Relaxed structures: HfTa3Mn8

The amount of Co in HfTa3Mn8 was varied, by putting it in place of one Mn atom (site 4 of 4) in cells of 36 and 12 atoms. In each cell the atoms and the lattice relaxed.

HfTa3Mn8 (P3m1), spin-polarized, relaxed in PBEsol:
{"group": "P3m1", "cell": {"a": 4.768, "c": 7.854}, "sites": [["Hf", "1a", 0, 0, 0.9984], ["Mn", "1c", "2/3", "1/3", 0.4371], ["Mn", "1c", "2/3", "1/3", 0.9357], ["Mn", "3d", 0.0105, 0.5053, 0.1882], ["Mn", "3d", 0.3239, 0.162, 0.6837], ["Ta", "1a", 0, 0, 0.3746], ["Ta", "1b", "1/3", "2/3", 0.4978], ["Ta", "1b", "1/3", "2/3", 0.8699]]}

HfTa3Mn8 (P3m1), spin-polarized, relaxed in HSE06 (doubtful):
{"group": "P3m1", "cell": {"a": 5.166, "c": 8.338}, "sites": [["Hf", "1a", 0, 0, 0.999], ["Mn", "1c", "2/3", "1/3", 0.4367], ["Mn", "1c", "2/3", "1/3", 0.9362], ["Mn", "3d", 0.0011, 0.5006, 0.1963], ["Mn", "3d", 0.3314, 0.1657, 0.676], ["Ta", "1a", 0, 0, 0.38], ["Ta", "1b", "1/3", "2/3", 0.4929], ["Ta", "1b", "1/3", "2/3", 0.8673]]}

Co substituting for Mn (site 4 of 4) in HfTa3Mn8 (P3m1), 4.17% Co, spin-polarized, relaxed in r2SCAN (doubtful):
36
Lattice="0.0048 -0.0028 7.9273 0.0157 8.6137 -0.003 -7.4518 -4.3204 -0.003" pbc="T T T"
Mn -6.203 -2.167 1.521
Mn -3.72 -2.153 1.521
Mn -2.487 -0.027 1.488
Mn -6.182 2.158 1.485
Mn -3.736 2.163 1.487
Mn -1.215 2.165 1.489
Mn -4.958 4.289 1.518
Mn 0.007 4.281 1.489
Mn -1.252 6.466 1.487
Ta -7.434 -4.313 2.98
Ta -4.961 -0.028 2.98
Ta -2.491 4.313 2.97
Mn -2.478 1.43 3.456
Mn -4.929 5.72 3.464
Mn 0.012 5.742 3.456
Ta -7.418 -1.466 3.921
Ta -2.501 -1.442 3.926
Ta -4.964 2.878 3.923
Mn -4.94 -1.449 5.391
Mn -6.188 0.673 5.417
Mn -3.737 0.697 5.419
Mn -1.203 0.72 5.42
Mn -2.513 2.91 5.415
Mn -6.178 4.994 5.388
Co -3.701 5.011 5.406
Mn -1.288 5.033 5.415
Mn 0.017 7.199 5.419
Ta -7.398 -1.477 6.904
Ta -2.51 -1.445 6.913
Ta -4.966 2.887 6.91
Mn -2.475 1.432 7.408
Mn -4.923 5.716 7.398
Mn 0.011 5.739 7.408
Hf -7.428 -4.313 7.911
Hf -4.957 -0.033 7.911
Hf -2.484 4.308 7.914

Co substituting for Mn (site 4 of 4) in HfTa3Mn8 (P3m1), 4.17% Co, spin-polarized, relaxed in PBEsol:
36
Lattice="-0.001 0.0006 7.8347 -0.0339 8.2431 0.0006 -7.1557 -4.0922 0.0006" pbc="T T T"
Mn -6.028 -2.002 1.474
Mn -3.553 -2.024 1.475
Mn -2.383 -0.064 1.476
Mn -5.918 2.116 1.476
Mn -3.62 2.087 1.472
Mn -1.182 2.085 1.476
Mn -4.805 4.109 1.475
Mn -0.023 4.093 1.476
Mn -1.244 6.203 1.472
Ta -4.779 0.024 2.943
Ta -2.413 4.134 2.933
Ta -0.037 8.238 2.943
Mn -4.785 -2.72 3.426
Mn -2.4 1.382 3.43
Mn -0.023 5.499 3.43
Ta -0.015 2.75 3.901
Ta -4.786 2.787 3.904
Ta -2.433 6.864 3.904
Mn -5.991 -3.418 5.357
Mn -4.784 -1.326 5.357
Mn -5.933 0.71 5.358
Mn -3.63 0.676 5.359
Mn -1.174 0.652 5.357
Mn -7.182 2.825 5.359
Mn -2.377 2.773 5.35
Co -3.568 4.801 5.363
Mn -1.216 4.784 5.35
Ta -4.791 2.781 6.81
Ta -0.019 2.752 6.826
Ta -2.43 6.87 6.81
Mn -4.793 -2.715 7.328
Mn -2.397 1.386 7.325
Mn -0.024 5.495 7.325
Hf -4.778 0.022 7.823
Hf -7.19 4.147 7.823
Hf -2.418 4.137 7.814

Co substituting for Mn (site 4 of 4) in HfTa3Mn8 (P3m1), 12.5% Co, spin-polarized, relaxed in r2SCAN (doubtful: the cells may be in different spin or electronic states, so their differences needn't come from the stated change):
12
Lattice="4.8814 0.0345 0.0195 -2.4108 4.2447 -0.0195 0.0316 -0.0183 7.9794" pbc="T T T"
Hf -2.406 4.242 -0.005
Mn -1.195 2.128 1.528
Mn 1.233 2.141 1.549
Mn 0.03 4.25 1.528
Ta 4.875 0.038 3.012
Mn 2.474 1.424 3.464
Ta 0.028 2.837 3.952
Mn 1.23 0.706 5.41
Mn 2.474 2.861 5.41
Co 3.69 0.722 5.451
Ta 0.059 2.819 6.951
Mn 2.511 1.403 7.463

Co substituting for Mn (site 4 of 4) in HfTa3Mn8 (P3m1), 12.5% Co, spin-polarized, relaxed in PBEsol:
12
Lattice="4.8011 -0.0535 -0.001 -2.4468 4.1311 0.001 -0.0016 0.0009 7.8027" pbc="T T T"
Mn -1.191 2.091 1.472
Mn 1.136 2.063 1.461
Mn -0.052 4.064 1.472
Ta 4.799 -0.052 2.934
Mn 2.367 1.352 3.425
Ta -0.037 2.74 3.89
Mn 1.195 0.645 5.329
Co 3.647 0.613 5.337
Mn 2.394 2.72 5.329
Ta -0.047 2.746 6.797
Mn 2.36 1.356 7.282
Hf 4.792 -0.048 7.775

Co substituting for Mn (site 4 of 4) in HfTa3Mn8 (P3m1), 12.5% Co, spin-polarized, relaxed in HSE06 (doubtful):
12
Lattice="5.0913 0.0679 -0.0071 -2.4868 4.4432 0.0071 -0.0128 0.0074 8.4493" pbc="T T T"
Mn -1.23 2.215 1.596
Mn 1.303 2.255 1.597
Mn 0.071 4.469 1.596
Ta -2.481 4.44 3.233
Mn 2.627 1.491 3.723
Ta 0.023 2.994 4.204
Mn 1.208 0.779 5.767
Co 3.787 0.821 5.776
Mn 2.533 3.075 5.767
Ta 0.02 2.996 7.359
Mn 2.599 1.507 7.869
Hf -0.012 0.007 8.376
